Relaxed structures from a DFT study of MoOCl4 adsorbed on bare cubic TaN(100), distorted

They can include metastable forms and reference structures, such as a clean host or a free molecule. Learned potentials proposed many of the starting structures, and made any amorphous part.

A slab (48 N and 48 Ta atoms), relaxed in vdW-DF2 with the first 32 atoms held:
96
Lattice="12.7711 0 0 0 12.7711 0 0 0 26.7592" pbc="T T F"
N 0 0 5.146
N 3.193 0 5.146
N 6.385 0 5.146
N 9.578 0 5.146
Ta 1.596 1.596 5.146
Ta 4.789 1.596 5.146
Ta 7.981 1.596 5.146
Ta 11.175 1.596 5.146
N 0 3.193 5.146
N 3.193 3.193 5.146
N 6.385 3.193 5.146
N 9.578 3.193 5.146
Ta 1.596 4.789 5.146
Ta 4.789 4.789 5.146
Ta 7.981 4.789 5.146
Ta 11.175 4.789 5.146
N 0 6.385 5.146
N 3.193 6.385 5.146
N 6.385 6.385 5.146
N 9.578 6.385 5.146
Ta 1.596 7.981 5.146
Ta 4.789 7.981 5.146
Ta 7.981 7.981 5.146
Ta 11.175 7.981 5.146
N 0 9.578 5.146
N 3.193 9.578 5.146
N 6.385 9.578 5.146
N 9.578 9.578 5.146
Ta 1.596 11.175 5.146
Ta 4.789 11.175 5.146
Ta 7.981 11.175 5.146
Ta 11.175 11.175 5.146
N 1.869 1.782 7.312
N 8.253 1.78 7.312
Ta 0.128 3.192 7.337
Ta 3.579 3.192 7.333
Ta 6.511 3.193 7.339
Ta 9.964 3.192 7.333
N 1.869 4.603 7.313
N 8.253 4.606 7.31
N 1.325 8.164 7.311
N 7.706 8.167 7.315
Ta 3.066 9.578 7.34
Ta 5.998 9.578 7.331
Ta 9.449 9.579 7.338
Ta 12.385 9.578 7.332
N 1.325 10.991 7.311
N 7.706 10.99 7.313
Ta 0.148 0.114 7.38
Ta 6.533 0.113 7.379
N 4.682 1.316 7.371
N 11.065 1.315 7.369
N 4.683 5.068 7.37
N 11.064 5.07 7.371
Ta 0.148 6.27 7.38
Ta 6.533 6.273 7.38
Ta 3.042 6.497 7.379
Ta 9.428 6.501 7.378
N 4.891 7.703 7.371
N 11.282 7.702 7.371
N 4.892 11.453 7.371
N 11.282 11.454 7.371
Ta 3.041 12.658 7.379
Ta 9.428 12.655 7.379
Ta 1.539 1.677 9.483
Ta 5.032 1.728 9.501
Ta 7.926 1.685 9.483
Ta 11.413 1.724 9.499
Ta 1.54 4.703 9.483
Ta 5.028 4.661 9.501
Ta 7.924 4.709 9.482
Ta 11.415 4.659 9.5
Ta 1.651 8.066 9.483
Ta 4.546 8.11 9.501
Ta 8.033 8.069 9.483
Ta 10.928 8.113 9.5
Ta 4.543 11.044 9.502
Ta 10.932 11.046 9.5
Ta 1.648 11.085 9.483
Ta 8.035 11.094 9.483
N 3.316 3.191 9.628
N 9.699 3.194 9.627
N 6.258 9.58 9.627
N 12.646 9.577 9.627
N 3.181 0.035 9.651
N 9.57 0.04 9.65
N 3.183 6.345 9.651
N 0.008 6.42 9.65
N 6.39 6.427 9.653
N 9.566 6.351 9.651
N 0.006 12.731 9.651
N 6.395 12.736 9.651
N 0.115 3.191 10.216
N 6.501 3.195 10.219
N 3.074 9.577 10.221
N 9.459 9.58 10.217
